Relaxed structures: Fm-3m Co(111) on F-43m CdSe(110)

10 cells of Co(111) on 2 of CdSe(110), with [1-21] along [1-10]; the film is strained by +0.7% and −1.3% in the plane and +0.3% along its normal. The learned potential PET-MAD placed the film on the substrate, for up to three pairs of terminations. DFT then relaxed up to 6 Å on each side of the interface, with the rest of the substrate held and the rest of the film rigid, and the same atoms of each slab alone.

The interface (Cd22Co60Se22), relaxed in r2SCAN+rVV10:
104
Lattice="4.3211 0 0 0 12.2218 0 0 0 48" pbc="T T F"
Se 2.166 1.693 6.952
Se 2.166 7.804 6.952
Cd 0.005 0.479 7.684
Cd 0.005 6.59 7.684
Cd 2.165 3.071 9.176
Cd 2.165 9.182 9.176
Se 0.004 4.598 9.346
Se 0.004 10.708 9.346
Se 2.165 1.574 11.414
Se 2.165 7.685 11.414
Cd 0.005 0.041 11.503
Cd 0.005 6.152 11.503
Cd 2.161 3.056 13.608
Se 0 4.583 13.608
Cd 2.161 9.166 13.608
Se 0 10.694 13.608
Cd 0 0 15.769
Se 2.161 1.528 15.769
Cd 0 6.111 15.769
Se 2.161 7.639 15.769
Cd 2.161 3.056 17.929
Se 0 4.583 17.929
Cd 2.161 9.166 17.929
Se 0 10.694 17.929
Cd 0 0 20.09
Se 2.161 1.528 20.09
Cd 0 6.111 20.09
Se 2.161 7.639 20.09
Cd 2.161 3.056 22.25
Se 0 4.583 22.25
Cd 2.161 9.166 22.25
Se 0 10.694 22.25
Cd 0.031 0.085 24.324
Cd 4.313 6.191 24.329
Se 2.187 1.57 24.429
Se 2.155 7.679 24.429
Se 4.27 4.607 26.429
Se 0.063 10.716 26.417
Cd 2.108 3.098 26.588
Cd 2.22 9.204 26.593
Cd 4.141 5.626 28.784
Cd 0.286 11.675 28.785
Se 1.929 1.926 28.966
Se 2.475 8.032 28.957
Co 3.282 1.914 30.945
Co 1.125 3.178 30.887
Co 1.094 8.034 30.933
Co 3.294 9.303 30.893
Co 1.126 0.685 30.953
Co 3.314 4.377 31.011
Co 1.156 5.56 31.035
Co 3.304 6.778 30.974
Co 1.132 10.478 31.016
Co 3.279 11.665 31.032
Co 2.551 0.71 32.938
Co 0.393 1.932 32.907
Co 2.547 3.141 32.919
Co 0.387 6.823 32.946
Co 2.539 8.043 32.895
Co 0.378 9.248 32.93
Co 0.399 4.364 32.963
Co 2.558 5.596 32.972
Co 2.55 10.469 32.964
Co 0.398 11.706 32.962
Co 3.974 0.707 34.97
Co 1.808 1.928 34.968
Co 3.97 3.145 34.968
Co 1.819 4.37 34.976
Co 3.982 5.593 34.978
Co 1.816 6.819 34.97
Co 3.968 8.037 34.971
Co 1.81 9.255 34.969
Co 3.978 10.48 34.977
Co 1.819 11.703 34.975
Co 1.072 0.704 36.987
Co 3.233 1.926 36.987
Co 1.072 3.148 36.987
Co 3.233 4.37 36.987
Co 1.072 5.592 36.987
Co 3.233 6.815 36.987
Co 1.072 8.037 36.987
Co 3.233 9.259 36.987
Co 1.072 10.481 36.987
Co 3.233 11.703 36.987
Co 2.512 0.704 39.015
Co 0.352 1.926 39.015
Co 2.512 3.148 39.015
Co 0.352 4.37 39.015
Co 2.512 5.592 39.015
Co 0.352 6.815 39.015
Co 2.512 8.037 39.015
Co 0.352 9.259 39.015
Co 2.512 10.481 39.015
Co 0.352 11.703 39.015
Co 3.953 0.704 41.043
Co 1.792 1.926 41.043
Co 3.953 3.148 41.043
Co 1.792 4.37 41.043
Co 3.953 5.592 41.043
Co 1.792 6.815 41.043
Co 3.953 8.037 41.043
Co 1.792 9.259 41.043
Co 3.953 10.481 41.043
Co 1.792 11.703 41.043

The strained slab of Fm-3m Co(111) alone (Co60), relaxed in r2SCAN+rVV10:
60
Lattice="4.3211 0 0 0 12.2218 0 0 0 24" pbc="T T F"
Co 1.137 0.708 6.992
Co 3.297 1.93 6.992
Co 1.137 3.152 6.992
Co 3.297 4.374 6.992
Co 1.137 5.596 6.992
Co 3.297 6.819 6.992
Co 1.137 8.041 6.992
Co 3.297 9.263 6.992
Co 1.137 10.485 6.992
Co 3.297 11.707 6.992
Co 2.562 0.708 8.945
Co 0.401 1.93 8.945
Co 2.562 3.152 8.945
Co 0.401 4.374 8.945
Co 2.562 5.596 8.945
Co 0.401 6.819 8.945
Co 2.562 8.041 8.945
Co 0.401 9.263 8.945
Co 2.562 10.485 8.945
Co 0.401 11.707 8.945
Co 3.999 0.708 10.992
Co 1.839 1.93 10.992
Co 3.999 3.152 10.992
Co 1.839 4.374 10.992
Co 3.999 5.596 10.992
Co 1.839 6.819 10.992
Co 3.999 8.041 10.992
Co 1.839 9.263 10.992
Co 3.999 10.485 10.992
Co 1.839 11.707 10.992
Co 1.113 0.708 13.014
Co 3.273 1.93 13.014
Co 1.113 3.152 13.014
Co 3.273 4.374 13.014
Co 1.113 5.596 13.014
Co 3.273 6.819 13.014
Co 1.113 8.041 13.014
Co 3.273 9.263 13.014
Co 1.113 10.485 13.014
Co 3.273 11.707 13.014
Co 2.553 0.708 15.042
Co 0.393 1.93 15.042
Co 2.553 3.152 15.042
Co 0.393 4.374 15.042
Co 2.553 5.596 15.042
Co 0.393 6.819 15.042
Co 2.553 8.041 15.042
Co 0.393 9.263 15.042
Co 2.553 10.485 15.042
Co 0.393 11.707 15.042
Co 3.994 0.708 17.071
Co 1.833 1.93 17.071
Co 3.994 3.152 17.071
Co 1.833 4.374 17.071
Co 3.994 5.596 17.071
Co 1.833 6.819 17.071
Co 3.994 8.041 17.071
Co 1.833 9.263 17.071
Co 3.994 10.485 17.071
Co 1.833 11.707 17.071
